Relaxed surfaces of Y4Ga2O (I4/mmm)

Miller indices refer to the conventional cell with roughly a = 4.7 Å, c = 15.4 Å. A slab's termination, or an adsorbate's site, needn't be the most stable one. Unless it was free, the lattice is the bulk crystal's, which may come from another functional.

A (001) slab (4 Ga, 2 O and 8 Y atoms), relaxed in r2SCAN:
14
Lattice="4.5333 0 0 0 4.5333 0 0 0 28.6505" pbc="T T F"
Y 0 0 7.757
Ga 2.267 2.267 8.193
O 0 0 10.184
Y 2.267 0 10.344
Y 0 2.267 10.344
Ga 2.267 2.267 12.493
Y 0 0 13.191
Y 2.267 2.267 15.459
Ga 0 0 16.157
Y 2.267 0 18.306
Y 0 2.267 18.306
O 2.267 2.267 18.467
Ga 0 0 20.457
Y 2.267 2.267 20.893

A (103) slab (16 Ga, 8 O and 32 Y atoms), relaxed in r2SCAN:
56
Lattice="9.0666 0 0 -2.2667 10.3916 0 0 0 29.0118" pbc="T T F"
Y 0.023 1.837 7.733
Y 4.537 4.572 8.455
Y 0.016 5.044 8.476
Ga 2.146 3.082 9.146
Ga 6.941 3.098 9.132
Y 6.674 0.155 9.21
Y 2.381 0.1 9.28
O -0.013 0.251 9.289
O 4.539 0.223 9.641
Ga 4.513 7.152 9.775
Ga 0.019 7.426 9.811
Y 6.739 8.82 10.78
Y 2.33 8.772 10.935
Y -0.001 1.919 11.234
Y 4.532 1.922 11.236
Y 2.331 5.2 11.221
Y 6.741 5.225 11.204
Ga 2.24 0.139 12.428
Ga 6.826 0.13 12.422
Y -0.012 7.451 12.71
O 6.799 7.451 12.728
O 2.266 7.434 12.808
Y 4.546 7.427 12.783
Ga 0.003 4.29 13.17
Ga 4.534 4.306 13.187
Y 6.819 2.384 14.53
Y 2.227 5.934 14.52
Y 6.84 5.95 14.492
Y 2.247 9.499 14.482
Y 6.817 9.509 14.457
Y 2.25 2.375 14.555
Ga -0.003 7.594 15.842
Ga 4.533 7.577 15.825
O 6.801 4.449 16.204
Y 4.52 4.457 16.229
Y 0.012 4.432 16.302
O 2.268 4.433 16.284
Ga 0.027 1.353 16.584
Ga 4.507 1.362 16.59
Y 2.326 6.658 17.808
Y 6.735 6.684 17.791
Y 0.001 9.965 17.778
Y 4.535 9.962 17.776
Y 6.736 3.112 18.077
Y 2.328 3.063 18.232
Ga -0.019 4.458 19.201
Ga 4.554 4.732 19.237
O 6.794 1.269 19.371
O 2.28 1.241 19.723
Y -0.114 1.392 19.732
Y 4.659 1.337 19.802
Ga 2.126 8.785 19.88
Ga 6.921 8.801 19.865
Y -0.016 6.84 20.536
Y 4.53 7.312 20.557
Y -0.023 10.047 21.279
